Relaxed point defects in Mg2C3 (C2/m)

Each is one defect in a periodic cell, named by the atoms that it adds and removes. Nearby atoms may have rearranged, and its site needn't be the most stable one. Unless it was free, the lattice is the bulk crystal's, which may come from another functional.

One Mg vacancy (C48Mg31, charge -1, atomic moments summing to 0.5 μB), loosely relaxed in r2SCAN:
79
Lattice="-8.331 0 -4.8172 2.4316 0 -9.7239 1.2158 -9.3563 -4.862" pbc="T T T"
Mg 0.765 -9.355 -16.107
Mg -1.693 -7.03 -16.011
Mg -4.056 -4.661 -16.032
C -4.171 -6.902 -15.69
C -3.516 -6.983 -14.564
C 1.254 -7.038 -14.573
C -3.528 -2.353 -14.555
C -5.222 -0.004 -13.555
C 1.89 -7.057 -13.407
C -2.856 -7.029 -13.402
C -5.275 -4.661 -13.376
C -0.48 -4.679 -13.405
C -2.905 -2.346 -13.385
C -0.487 -9.353 -13.346
Mg -5.334 -7.033 -13.098
Mg -0.584 -7.016 -13.09
Mg -2.974 -4.677 -13.091
Mg 1.928 -9.352 -13.021
Mg -5.361 -2.225 -12.995
Mg -2.901 -7.037 -11.194
Mg 1.912 -7.043 -11.161
Mg -5.283 -4.693 -11.154
Mg -0.505 -4.684 -11.178
Mg 1.886 -2.328 -11.211
Mg -0.54 -9.355 -11.148
Mg -2.91 -2.325 -11.145
C -3.003 -9.35 -10.889
C -5.355 -7.001 -10.864
C -0.616 -7.003 -10.868
C -2.971 -4.681 -10.864
C 1.785 -4.665 -10.882
C -0.587 -2.354 -10.875
C -2.774 -0.007 -10.895
C 1.702 -9.354 -10.817
C -5.385 -2.453 -10.82
C -2.382 -9.355 -9.723
C -4.738 -7.004 -9.693
C 0.044 -6.994 -9.719
C -2.342 -4.679 -9.702
C 2.425 -4.659 -9.72
C -4.725 -2.372 -9.697
C 0.04 -2.319 -9.71
C -7.099 0 -9.685
C -2.246 -0.002 -9.696
C 0.704 -6.989 -8.574
C -4.114 -7.021 -8.524
C -6.477 -4.695 -8.524
C -1.702 -4.682 -8.54
C -4.057 -2.326 -8.54
C 0.664 -2.3 -8.538
C -6.51 -0.001 -8.499
Mg -4.252 -0.004 -8.36
Mg -1.805 -7.017 -8.253
Mg -4.194 -4.67 -8.231
Mg 0.594 -4.659 -8.239
Mg -6.545 -2.326 -8.241
Mg -1.802 -2.336 -8.223
Mg -6.572 -7.122 -8.145
Mg 0.667 -7.021 -6.342
Mg -1.719 -4.679 -6.31
Mg -4.122 -2.319 -6.335
Mg 0.694 -2.318 -6.29
Mg -6.484 0 -6.303
C 0.536 -9.351 -6.137
C -1.814 -7.002 -6.008
C -4.182 -4.67 -6.004
C 0.558 -4.685 -6.015
C -6.572 -2.349 -6.005
C -1.838 -2.344 -6.003
C 1.209 -4.695 -4.86
C -1.174 -2.36 -4.856
C -3.555 -4.678 -4.841
C -0.509 -2.371 -3.715
C -2.914 -0.004 -3.724
Mg -0.603 0 -3.464
Mg -0.613 -4.699 -3.391
Mg -3.023 -2.34 -3.396
Mg -5.508 -0.002 -3.309
C -0.012 -0.001 -0.13

One C vacancy (C47Mg32, charge +2), loosely relaxed in r2SCAN:
79
Lattice="-8.331 0 -4.8172 2.4316 0 -9.7239 1.2158 -9.3563 -4.862" pbc="T T T"
Mg 0.655 -9.355 -16.044
Mg -1.698 -7.029 -16.028
Mg -4.048 -4.666 -16.014
Mg -4.048 -9.354 -15.724
C -1.748 -9.348 -15.717
C -4.162 -7.046 -15.733
C -3.509 -7.039 -14.572
C 1.288 -7.032 -14.562
C -1.124 -9.352 -14.548
C 3.588 -9.307 -14.548
C -5.894 -4.696 -14.549
C -2.857 -7.032 -13.423
C 1.923 -7.022 -13.4
C -5.236 -4.713 -13.397
C -0.516 -4.654 -13.395
C -3.006 -2.22 -13.377
Mg 1.746 -9.351 -13.101
Mg -5.354 -7.02 -13.105
Mg -0.584 -7.005 -13.091
Mg -2.965 -4.679 -13.089
Mg -5.368 -2.488 -13.06
Mg -0.502 -9.354 -11.176
Mg -2.896 -7.003 -11.18
Mg 1.877 -7.015 -11.18
Mg -0.507 -4.687 -11.174
Mg 1.907 -2.421 -11.201
Mg -2.921 -2.321 -11.159
Mg -5.27 -4.697 -11.142
C -2.98 -9.354 -10.865
C 1.786 -9.347 -10.893
C -5.365 -7.012 -10.897
C -0.613 -7.014 -10.865
C -2.986 -4.654 -10.866
C 1.78 -4.685 -10.882
C -5.385 -2.298 -10.863
C -0.533 -2.276 -10.863
C 2.399 -9.353 -9.721
C -4.778 -7.078 -9.718
C 0.04 -7.025 -9.713
C -2.345 -4.678 -9.704
C -4.727 -2.316 -9.706
C 0.086 -2.312 -9.694
C 0.688 -7.035 -8.556
C -4.068 -2.334 -8.562
C -4.195 -7.133 -8.524
C -6.453 -4.66 -8.54
C -1.708 -4.697 -8.544
C 0.733 -2.326 -8.538
C -6.46 -0.004 -8.543
C -1.703 -0.002 -8.53
Mg -1.771 -7.018 -8.254
Mg 0.586 -4.68 -8.266
Mg -3.989 -9.354 -8.191
Mg -6.59 -6.889 -8.216
Mg -4.178 -4.68 -8.24
Mg -6.571 -2.341 -8.247
Mg -1.795 -2.345 -8.238
Mg -4.14 -0.002 -8.182
Mg 0.684 -6.934 -6.34
Mg -1.721 -4.665 -6.322
Mg -4.11 -2.355 -6.326
Mg 0.662 -2.333 -6.317
Mg -6.447 0 -6.307
C -1.742 -7.075 -6.016
C -4.183 -4.695 -6.017
C 0.562 -4.66 -6.023
C -6.575 -2.34 -6.043
C -1.824 -2.33 -6.009
C 1.217 -4.661 -4.872
C -6.003 -2.275 -4.856
C -1.177 -2.334 -4.855
C -3.539 -0.006 -4.86
C -3.567 -4.669 -4.844
C -0.529 -2.336 -3.696
C -2.918 -0.011 -3.688
Mg -0.638 -4.675 -3.402
Mg -2.989 -2.339 -3.384
Mg -0.655 -0.005 -3.426
C -0.586 0.001 -1.117

One C vacancy (C47Mg32, charge -2), loosely relaxed in r2SCAN:
79
Lattice="-8.331 0 -4.8172 2.4316 0 -9.7239 1.2158 -9.3563 -4.862" pbc="T T T"
Mg -4.126 -9.354 -16.185
Mg -1.698 -7.031 -16.066
Mg 0.746 -9.355 -15.957
Mg -4.072 -4.7 -16.047
C -1.831 -9.349 -15.793
C -4.162 -7.008 -15.737
C -1.201 -9.355 -14.626
C -3.534 -7.022 -14.571
C -5.291 -0.002 -13.656
Mg 2.062 -9.354 -13.406
C -2.897 -7.028 -13.405
C 1.872 -6.949 -13.431
C -5.259 -4.674 -13.404
C -0.498 -4.682 -13.42
C -2.83 -2.374 -13.425
Mg -5.352 -2.241 -13.173
Mg -5.372 -7.038 -13.06
Mg -0.584 -7.039 -13.128
Mg -2.971 -4.676 -13.108
Mg -0.432 -9.354 -11.245
Mg -2.894 -7.031 -11.165
Mg 1.878 -7.039 -11.232
Mg -0.513 -4.674 -11.192
Mg -5.287 -4.648 -11.185
Mg -2.91 -2.319 -11.208
Mg 1.872 -2.236 -11.127
C 1.838 -9.349 -10.925
C -0.592 -7.015 -10.89
C -5.344 -6.941 -10.859
C -2.979 -4.661 -10.882
C 1.775 -4.661 -10.893
C -0.649 -2.362 -10.872
C -5.378 -2.333 -10.878
C -2.958 -9.346 -10.82
C -2.286 -9.353 -9.671
C 2.433 -9.354 -9.736
C -4.695 -6.957 -9.712
C 0.043 -7.023 -9.723
C -2.351 -4.675 -9.718
C 2.423 -4.669 -9.74
C -0.001 -2.401 -9.718
C -4.75 -2.333 -9.711
C -4.049 -6.997 -8.556
C 0.668 -7.023 -8.556
C -1.722 -4.689 -8.553
C 0.651 -2.418 -8.572
C -1.743 -0.004 -8.616
C -6.473 -4.694 -8.543
C -4.113 -2.341 -8.546
C -6.518 -0.004 -8.502
Mg -6.563 -7.119 -8.304
Mg -1.804 -2.319 -8.268
Mg -1.793 -7.028 -8.224
Mg -4.187 -4.683 -8.242
Mg 0.586 -4.712 -8.249
Mg -6.589 -2.318 -8.2
Mg -4.257 -0.002 -8.193
Mg 0.662 -2.313 -6.37
Mg 0.658 -7.107 -6.263
Mg -1.728 -4.677 -6.327
Mg -4.111 -2.317 -6.302
C -1.867 -6.978 -6.003
C -4.201 -4.675 -6.016
C 0.56 -4.679 -6.031
C -6.564 -2.401 -6
C -1.808 -2.327 -6.028
Mg -6.771 -0.001 -6.035
C 0.586 -9.348 -5.79
C -1.216 -6.95 -4.851
C -3.566 -4.678 -4.856
C 1.209 -4.685 -4.878
C -5.911 -2.401 -4.855
C -1.173 -2.332 -4.861
C -0.546 -2.345 -3.695
C -2.877 -0.002 -3.638
Mg -5.451 -0.001 -3.467
Mg -0.626 -4.648 -3.387
Mg -3.007 -2.327 -3.366
Mg -0.566 0.001 -3.258

One C vacancy (C47Mg32, charge -4), loosely relaxed in r2SCAN:
79
Lattice="-8.331 0 -4.8172 2.4316 0 -9.7239 1.2158 -9.3563 -4.862" pbc="T T T"
Mg -1.689 -7.026 -16.034
Mg -4.094 -4.669 -16.047
C -1.708 -9.35 -15.687
C -4.191 -6.954 -15.682
C -3.482 -2.403 -14.568
C -3.523 -6.966 -14.547
Mg 2.411 -9.353 -13.777
C -2.848 -6.982 -13.403
C 1.881 -6.972 -13.447
C -5.275 -4.681 -13.393
C -0.481 -4.673 -13.43
C -2.837 -2.422 -13.412
C -5.079 -0.001 -13.213
Mg -2.983 -9.354 -13.112
Mg -0.566 -7.041 -13.119
Mg -2.985 -4.684 -13.099
Mg -5.303 -2.17 -13.077
Mg -5.358 -7.118 -13.048
Mg -0.519 -0.003 -11.26
Mg 1.874 -7.11 -11.245
Mg -2.905 -7.048 -11.188
Mg -5.31 -4.68 -11.184
Mg -0.5 -4.68 -11.2
Mg -2.907 -2.329 -11.177
Mg 1.81 -2.169 -11.22
Mg -5.243 0 -11.121
C -2.899 -9.348 -10.983
C -0.621 -6.97 -10.903
C -2.996 -4.673 -10.871
C 1.792 -4.657 -10.9
C -0.664 -2.413 -10.88
C 1.636 -9.351 -10.797
C -5.361 -6.977 -10.842
C -5.408 -2.391 -10.82
Mg -5.917 -9.355 -10.5
C -2.386 -9.355 -9.788
C 0.039 -6.969 -9.75
C 2.422 -9.355 -9.738
C -4.695 -6.952 -9.701
C -2.35 -4.683 -9.716
C 2.424 -4.664 -9.738
C -4.739 -2.388 -9.685
C -0.003 -2.414 -9.731
C -2.302 0 -9.651
C 0.702 -6.97 -8.61
C -1.705 -4.693 -8.561
C 0.664 -2.393 -8.592
C -6.333 -0.003 -8.64
C -4.046 -6.944 -8.546
C -6.486 -4.691 -8.534
C -4.064 -2.381 -8.541
C -1.726 -0.006 -8.485
Mg 0.526 -9.354 -8.305
Mg -1.785 -2.315 -8.257
Mg -4.19 -9.351 -8.156
Mg -6.519 -7.186 -8.214
Mg -1.802 -7.033 -8.245
Mg -4.197 -4.673 -8.234
Mg 0.61 -4.684 -8.248
Mg -6.576 -2.236 -8.191
Mg 0.594 -7.185 -6.353
Mg 0.655 -2.244 -6.385
Mg -1.706 0.001 -6.353
Mg -1.715 -4.67 -6.332
Mg -4.125 -2.303 -6.326
C 0.364 -9.352 -6.214
C -1.876 -6.93 -6.012
C -4.219 -4.669 -6.004
C 0.576 -4.679 -6.038
C -6.575 -2.364 -5.989
C -1.84 -2.373 -6.04
C -1.217 -6.939 -4.863
C -3.566 -4.671 -4.855
C 1.21 -4.69 -4.877
C -1.177 -2.382 -4.888
C -0.513 -2.392 -3.75
C -3.03 -0.006 -3.727
Mg -0.604 -4.676 -3.388
Mg -3.021 -2.323 -3.391

One C vacancy (C47Mg32, charge +1, atomic moments summing to 0.4 μB), loosely relaxed in r2SCAN:
79
Lattice="-8.331 0 -4.8172 2.4316 0 -9.7239 1.2158 -9.3563 -4.862" pbc="T T T"
Mg 0.696 -9.352 -15.999
Mg -1.697 -7.034 -16.035
Mg -4.057 -4.682 -16.029
Mg -4.091 -9.349 -15.813
C -1.782 -9.347 -15.737
C -4.179 -7.029 -15.717
C -1.143 -9.352 -14.573
C -3.514 -7.028 -14.566
C -2.854 -7.026 -13.42
C 1.902 -6.997 -13.403
C -5.243 -4.696 -13.4
C -0.517 -4.651 -13.401
C -2.995 -2.25 -13.387
Mg 1.853 -9.351 -13.199
Mg -5.356 -7.017 -13.108
Mg -0.578 -7.011 -13.099
Mg -2.971 -4.669 -13.093
Mg -5.378 -2.432 -13.068
Mg -0.482 -9.354 -11.204
Mg -2.897 -7.005 -11.186
Mg 1.867 -7.018 -11.192
Mg -5.277 -4.676 -11.161
Mg -0.51 -4.677 -11.178
Mg 1.904 -2.412 -11.187
Mg -2.917 -2.312 -11.167
C -2.96 -9.352 -10.85
C 1.785 -9.346 -10.901
C -5.357 -6.982 -10.91
C -0.607 -7.012 -10.862
C -2.982 -4.651 -10.871
C 1.774 -4.683 -10.884
C -5.397 -2.31 -10.856
C -0.556 -2.307 -10.87
C 2.394 -9.353 -9.725
C -4.776 -7.046 -9.729
C 0.038 -7.029 -9.706
C -2.349 -4.68 -9.707
C 2.431 -4.687 -9.734
C -4.73 -2.323 -9.706
C 0.065 -2.336 -9.7
C -4.067 -2.338 -8.562
C -1.697 -0.002 -8.565
C -4.198 -7.111 -8.533
C 0.683 -7.041 -8.546
C -6.456 -4.671 -8.543
C -1.715 -4.703 -8.545
C 0.701 -2.358 -8.54
C -6.475 -0.004 -8.536
Mg 0.587 -4.683 -8.259
Mg -1.788 -7.027 -8.243
Mg -6.6 -6.93 -8.211
Mg -4.184 -4.689 -8.243
Mg -6.569 -2.342 -8.25
Mg -1.788 -2.341 -8.241
Mg -4.158 0 -8.195
Mg 0.679 -6.943 -6.324
Mg -1.727 -4.674 -6.325
Mg -4.109 -2.349 -6.331
Mg 0.653 -2.327 -6.33
Mg -6.47 -0.006 -6.275
C -6.561 -2.374 -6.054
C -1.772 -7.035 -6.018
C -4.187 -4.696 -6.021
C 0.559 -4.659 -6.025
C -1.819 -2.33 -6.004
C 0.582 -9.353 -5.757
C 1.215 -4.667 -4.874
C -5.991 -2.312 -4.867
C -1.161 -7.012 -4.844
C -3.57 -4.67 -4.849
C -1.177 -2.329 -4.847
C -3.52 -0.003 -4.839
C -8.101 -0.001 -4.715
C -0.53 -2.331 -3.687
C -2.909 -0.007 -3.66
Mg -0.634 -4.672 -3.396
Mg -3.004 -2.327 -3.373
Mg -5.27 0 -3.372
Mg -0.633 -0.006 -3.388

One C vacancy (C47Mg32, charge -1, atomic moments summing to 0.5 μB), loosely relaxed in r2SCAN:
79
Lattice="-8.331 0 -4.8172 2.4316 0 -9.7239 1.2158 -9.3563 -4.862" pbc="T T T"
Mg -4.133 -9.35 -16.065
Mg -1.685 -7.054 -16.067
Mg -4.067 -4.697 -16.043
C -1.841 -9.351 -15.789
C -4.177 -7.011 -15.729
C -3.523 -7.017 -14.575
C -5.419 -0.008 -13.984
C -2.878 -7.017 -13.417
C 1.858 -6.958 -13.395
C -5.259 -4.667 -13.404
C -0.506 -4.661 -13.413
C -2.897 -2.336 -13.416
Mg 1.945 -9.351 -13.276
Mg -5.351 -7.02 -13.086
Mg -0.577 -7.021 -13.119
Mg -2.973 -4.66 -13.105
Mg -5.387 -2.294 -13.143
Mg -0.481 -9.354 -11.228
Mg -2.907 -7.018 -11.175
Mg 1.865 -7.016 -11.207
Mg -5.281 -4.656 -11.182
Mg -0.513 -4.655 -11.188
Mg -2.895 -2.299 -11.204
Mg 1.905 -2.295 -11.155
Mg -0.413 0 -11.056
C 1.802 -9.348 -10.915
C -0.606 -7.006 -10.876
C -5.339 -6.948 -10.901
C 1.768 -4.656 -10.89
C -2.977 -4.649 -10.882
C -5.389 -2.327 -10.873
C -0.578 -2.321 -10.881
C -2.954 -9.349 -10.82
C -2.415 -0.001 -9.765
C -2.285 -9.353 -9.668
C 2.426 -9.355 -9.74
C -4.735 -6.994 -9.729
C 0.037 -7.019 -9.717
C -2.35 -4.676 -9.717
C 2.42 -4.66 -9.738
C 0.037 -2.358 -9.703
C -4.738 -2.335 -9.716
C -4.118 -7.031 -8.551
C 0.689 -7.027 -8.561
C -1.723 -4.703 -8.552
C -4.095 -2.348 -8.557
C -1.745 -0.005 -8.612
C -6.469 -4.698 -8.543
C 0.641 -2.404 -8.531
C -6.498 -0.006 -8.52
Mg -4.298 -9.355 -8.382
Mg -6.602 -7.06 -8.278
Mg 0.581 -4.698 -8.251
Mg -1.793 -2.336 -8.258
Mg -1.805 -7.054 -8.231
Mg -4.188 -4.698 -8.245
Mg -6.565 -2.338 -8.226
Mg -4.216 0 -8.204
Mg 0.69 -7.057 -6.292
Mg -1.728 -4.694 -6.329
Mg -4.123 -2.334 -6.313
Mg 0.651 -2.333 -6.347
Mg -6.648 -0.002 -6.156
C -1.799 -7.02 -6.018
C -4.194 -4.695 -6.021
C 0.558 -4.686 -6.029
C -6.555 -2.398 -6.039
C -1.822 -2.337 -6.017
C 0.701 -9.344 -5.452
C -3.566 -4.678 -4.855
C 1.21 -4.694 -4.878
C -5.95 -2.36 -4.866
C -1.176 -2.336 -4.858
C -1.179 -6.995 -4.843
C -0.523 -2.342 -3.704
C -2.857 -0.002 -3.644
Mg -0.634 -4.657 -3.39
Mg -3.015 -2.301 -3.366
Mg -0.563 -0.004 -3.374

One C vacancy (C47Mg32, charge -3, atomic moments summing to 0.6 μB), relaxed in r2SCAN:
79
Lattice="-8.331 0 -4.8172 2.4316 0 -9.7239 1.2158 -9.3563 -4.862" pbc="T T T"
Mg -4.078 -9.355 -16.057
Mg -1.695 -7.024 -16.051
Mg -4.087 -4.682 -16.044
C -1.755 -9.35 -15.738
C -4.172 -6.977 -15.705
C -3.529 -6.993 -14.553
C -3.48 -2.409 -14.571
Mg 2.298 -9.353 -13.629
C 1.887 -6.97 -13.452
C -2.879 -7.005 -13.394
C -5.27 -4.684 -13.397
C -0.486 -4.68 -13.426
C -2.821 -2.409 -13.424
C -5.102 -0.001 -13.331
Mg -3.038 -9.355 -13.066
Mg -0.581 -7.043 -13.127
Mg -2.979 -4.687 -13.102
Mg -5.316 -2.203 -13.124
Mg -5.366 -7.083 -13.045
Mg 1.885 -7.08 -11.248
Mg -2.897 -7.043 -11.171
Mg -5.302 -4.667 -11.183
Mg -0.506 -4.684 -11.197
Mg -2.912 -2.33 -11.195
Mg 1.828 -2.204 -11.173
Mg -0.525 -0.001 -11.201
C 1.749 -9.35 -10.881
C -2.939 -9.348 -10.903
C -0.599 -6.994 -10.903
C -2.99 -4.67 -10.875
C 1.784 -4.667 -10.898
C -0.67 -2.398 -10.875
C -5.371 -6.963 -10.838
C -5.388 -2.365 -10.845
C -2.335 -9.354 -9.739
C 2.422 -9.355 -9.739
C 0.047 -6.994 -9.742
C -4.694 -6.946 -9.704
C -2.35 -4.679 -9.717
C 2.423 -4.674 -9.739
C -4.746 -2.361 -9.692
C -0.007 -2.411 -9.729
C -2.362 0.001 -9.695
C -4.035 -6.957 -8.557
C 0.687 -6.99 -8.587
C -1.71 -4.687 -8.559
C 0.671 -2.395 -8.596
C -6.451 -0.004 -8.554
C -6.483 -4.686 -8.536
C -4.096 -2.359 -8.533
C -1.744 -0.006 -8.539
Mg -6.532 -7.15 -8.26
Mg 0.602 -4.689 -8.25
Mg -1.8 -2.313 -8.266
Mg -4.173 -9.352 -8.227
Mg 0.59 -9.355 -8.237
Mg -1.79 -7.026 -8.236
Mg -4.193 -4.67 -8.236
Mg -6.584 -2.274 -8.186
Mg 0.666 -2.273 -6.389
Mg -1.661 0 -6.375
Mg 0.613 -7.15 -6.308
Mg -1.72 -4.666 -6.331
Mg -4.117 -2.308 -6.309
C 0.402 -9.352 -6.101
C -1.883 -6.943 -6.008
C -4.214 -4.671 -6.007
C 0.571 -4.672 -6.036
C -6.587 -2.379 -5.982
C -1.817 -2.349 -6.042
Mg -7 0 -5.8
C -1.222 -6.941 -4.862
C -3.566 -4.675 -4.855
C 1.209 -4.68 -4.877
C -1.17 -2.359 -4.881
C -0.529 -2.374 -3.728
C -2.953 -0.004 -3.69
Mg -0.613 -4.67 -3.39
Mg -3.007 -2.328 -3.379

One interstitial Mg atom (C48Mg33, charge +2), loosely relaxed in r2SCAN:
81
Lattice="-8.331 0 -4.8172 2.4316 0 -9.7239 1.2158 -9.3563 -4.862" pbc="T T T"
Mg 0.687 -9.346 -16.144
Mg -1.663 -7.014 -16.03
Mg -4.061 -4.595 -16.003
C -4.192 -6.984 -15.76
C -3.527 -7.019 -14.6
C -1.124 -4.684 -14.563
C 1.275 -7.018 -14.533
C -2.885 -7.033 -13.451
C 1.94 -6.994 -13.373
C -5.235 -4.705 -13.399
C -0.471 -4.692 -13.411
C -2.846 -2.352 -13.415
C -5.231 -0.055 -13.322
Mg -5.338 -7.036 -13.097
Mg -0.585 -7.015 -13.098
Mg -2.953 -4.681 -13.128
Mg -5.352 -2.395 -13.086
Mg -2.937 -9.346 -12.985
Mg 3.035 -8.253 -12.153
Mg -2.866 -6.998 -11.179
Mg -5.246 -4.711 -11.161
Mg -0.549 -4.614 -11.198
Mg -2.822 -2.41 -11.206
Mg 1.874 -2.295 -11.188
Mg -5.282 -9.349 -11.144
Mg 1.643 -6.644 -10.999
C -0.624 -6.995 -10.852
C -2.943 -4.697 -10.884
C 1.756 -4.536 -10.863
C -5.322 -2.45 -10.851
C -0.602 -2.313 -10.886
Mg -4.948 -0.344 -10.889
C -2.861 -0.008 -10.912
C -3.02 -9.328 -10.833
C -5.376 -7.025 -10.849
C -7.084 -0.025 -9.756
C -2.34 -9.337 -9.702
C -4.667 -7.044 -9.724
C -0.016 -7.038 -9.679
C -2.343 -4.702 -9.702
C -7.111 -4.622 -9.685
C 2.428 -4.622 -9.717
C -4.685 -2.406 -9.684
C 0.009 -2.409 -9.719
C -2.339 -0.013 -9.701
C 2.403 -0.021 -9.644
C -1.661 -9.34 -8.571
C -4.059 -7.011 -8.55
C 0.695 -7.035 -8.554
C 0.647 -2.462 -8.553
C -6.422 -0.01 -8.606
C -1.742 -4.706 -8.52
C -6.439 -4.546 -8.539
C -4.077 -2.322 -8.515
Mg 0.271 -0.35 -8.528
C -1.817 -0.016 -8.491
Mg -6.321 -6.646 -8.397
Mg 0.601 -9.351 -8.262
Mg -1.818 -7.001 -8.226
Mg 0.562 -4.712 -8.24
Mg -4.136 -4.616 -8.203
Mg -1.855 -2.41 -8.199
Mg -6.554 -2.299 -8.216
Mg 0.658 -7.034 -6.307
Mg -1.729 -4.678 -6.276
Mg 0.671 -2.392 -6.319
Mg -4.12 -2.334 -6.26
Mg -1.731 -0.009 -6.275
C 0.544 -0.044 -6.074
C -1.799 -7.023 -5.958
C -4.21 -4.682 -5.99
C 0.553 -4.694 -6.004
C -6.599 -2.284 -5.985
C -1.836 -2.341 -5.99
C 0.525 -9.354 -5.933
C -5.946 -2.317 -4.832
C -1.168 -2.316 -4.848
C -0.516 -2.294 -3.695
Mg -0.621 -4.596 -3.399
Mg -2.992 -2.336 -3.419
Mg -5.38 -0.011 -3.405

One interstitial Mg atom (C48Mg33, charge +1, atomic moments summing to 0.3 μB), loosely relaxed in r2SCAN:
81
Lattice="-8.331 0 -4.8172 2.4316 0 -9.7239 1.2158 -9.3563 -4.862" pbc="T T T"
Mg 0.68 -9.325 -16.141
Mg -1.677 -7.006 -16.038
Mg -4.068 -4.596 -16.007
C -4.202 -6.97 -15.756
C -3.525 -7.018 -14.603
C 1.275 -7.006 -14.536
C -2.894 -7.042 -13.442
C 1.948 -6.981 -13.381
C -5.245 -4.709 -13.401
C -0.47 -4.686 -13.41
C -2.845 -2.352 -13.411
C -5.245 -0.073 -13.307
Mg -5.322 -7.045 -13.098
Mg -0.572 -7.022 -13.09
Mg -2.951 -4.698 -13.124
Mg -5.345 -2.41 -13.085
Mg -2.936 -9.34 -12.991
Mg 3.033 -8.228 -12.153
Mg -5.284 -9.341 -11.154
Mg -2.881 -7.008 -11.194
Mg -5.254 -4.727 -11.173
Mg -0.556 -4.623 -11.204
Mg -2.827 -2.415 -11.212
Mg 1.873 -2.291 -11.194
Mg 1.623 -6.636 -10.993
C -5.367 -7.027 -10.855
C -0.614 -7.005 -10.866
C -2.929 -4.701 -10.891
C 1.756 -4.53 -10.87
C -5.302 -2.465 -10.86
C -0.599 -2.307 -10.889
Mg -4.961 -0.359 -10.912
C -2.87 -0.009 -10.907
C -3.007 -9.339 -10.847
C -7.077 -0.056 -9.755
C -2.341 -9.339 -9.706
C -4.662 -7.038 -9.722
C -0.028 -7.047 -9.677
C -2.343 -4.7 -9.702
C 2.423 -4.618 -9.722
C -4.681 -2.416 -9.685
C 0.007 -2.409 -9.72
C -2.338 -0.021 -9.7
C 2.405 -0.031 -9.638
C -1.678 -9.334 -8.565
C 0.687 -7.041 -8.552
C 0.639 -2.469 -8.552
C -6.432 -0.024 -8.593
C -4.078 -6.995 -8.531
C -1.75 -4.698 -8.516
C -6.459 -4.523 -8.526
C -4.085 -2.324 -8.51
Mg 0.286 -0.354 -8.497
C -1.811 -0.03 -8.49
Mg -6.308 -6.622 -8.399
Mg -4.161 -9.351 -8.261
Mg 0.608 -9.342 -8.252
Mg -1.813 -6.993 -8.214
Mg 0.566 -4.726 -8.233
Mg -4.133 -4.618 -8.192
Mg -1.854 -2.41 -8.191
Mg -6.558 -2.291 -8.203
Mg 0.647 -7.029 -6.308
Mg -1.727 -4.686 -6.284
Mg 0.671 -2.403 -6.325
Mg -4.121 -2.33 -6.266
Mg -1.726 -0.007 -6.283
C 0.57 -0.075 -6.086
C -1.782 -7.013 -5.976
C -4.206 -4.668 -5.99
C 0.57 -4.688 -6.014
C -6.591 -2.282 -5.983
C -1.831 -2.345 -5.992
C 1.218 -4.602 -4.867
C -3.554 -4.673 -4.838
C -5.942 -2.314 -4.829
C -1.172 -2.313 -4.847
C -0.534 -2.283 -3.686
Mg -0.614 -4.592 -3.393
Mg -2.989 -2.327 -3.413
C -0.676 -0.001 -1.074

One interstitial C atom (C49Mg32, charge +2), loosely relaxed in r2SCAN:
81
Lattice="-8.331 0 -4.8172 2.4316 0 -9.7239 1.2158 -9.3563 -4.862" pbc="T T T"
C -4.113 -9.326 -18.434
Mg -4.071 -9.291 -16.092
Mg 0.713 -9.289 -16.007
Mg -1.671 -6.977 -16.025
Mg -4.01 -4.704 -16.039
C -1.758 -9.305 -15.759
C -4.125 -6.985 -15.727
C -1.144 -9.301 -14.589
C -3.549 -7.009 -14.531
C 1.206 -6.951 -14.537
C -5.901 -4.696 -14.498
C -0.53 -9.313 -13.41
C 1.815 -6.919 -13.361
C -0.551 -4.684 -13.367
C -2.883 -2.385 -13.399
C -2.965 -7.034 -13.337
C -5.292 -4.733 -13.319
Mg -2.951 -9.348 -13.117
Mg -0.642 -6.983 -13.056
Mg -5.204 -2.421 -13.12
Mg 1.642 -9.095 -13.043
Mg -5.392 -7.125 -12.96
Mg -2.98 -4.738 -13.043
Mg 2.005 -2.401 -11.164
Mg -2.933 -2.31 -11.18
Mg -2.84 -7.084 -11.102
Mg 1.886 -6.96 -11.111
Mg -0.5 -4.703 -11.133
Mg -5.319 -4.524 -11.129
C 1.798 -9.304 -10.887
C -5.351 -2.254 -10.902
C -0.61 -7.025 -10.822
C -3.077 -4.712 -10.803
C 1.773 -4.665 -10.832
C -0.694 -2.344 -10.831
C -5.685 -7.432 -10.562
C -6.577 -8.576 -10.016
C 0.067 -2.215 -9.794
C 0.038 -7.073 -9.673
C -2.342 -4.679 -9.703
C -4.72 -2.286 -9.732
C -4.749 -7.143 -9.611
C 1.895 -0.782 -9.39
C 1.002 -1.925 -8.842
C -3.988 -7.015 -8.573
C -6.456 -4.693 -8.573
C -1.606 -4.645 -8.604
C -4.072 -2.334 -8.583
C 0.669 -7.105 -8.503
C -6.482 -0.054 -8.519
Mg 0.637 -4.834 -8.277
Mg -4.183 -4.655 -8.272
Mg -6.568 -2.398 -8.293
Mg -1.843 -2.273 -8.304
Mg -6.688 -6.957 -8.241
Mg -1.749 -7.048 -8.226
Mg -1.702 -4.622 -6.363
Mg 0.71 -2.233 -6.444
Mg -6.324 -0.263 -6.363
Mg 0.521 -6.936 -6.286
Mg -4.042 -2.375 -6.348
Mg -1.732 -0.011 -6.288
C 0.61 -4.624 -6.086
C -1.718 -2.326 -6.069
C -1.8 -6.974 -6.006
C -4.13 -4.673 -6.037
C -6.499 -2.44 -6.044
C -4.154 -0.046 -5.995
C 1.218 -4.662 -4.908
C -5.89 -2.408 -4.867
C -1.135 -2.35 -4.874
C 1.216 -0.001 -4.863
C -3.556 -4.679 -4.84
C -3.539 -0.057 -4.817
C -0.558 -2.375 -3.679
C -2.925 -0.053 -3.647
Mg -0.672 -4.655 -3.366
Mg -3.012 -2.38 -3.379
Mg -5.395 -0.07 -3.398
Mg -0.612 -0.069 -3.313
C -0.57 -0.032 -0.972
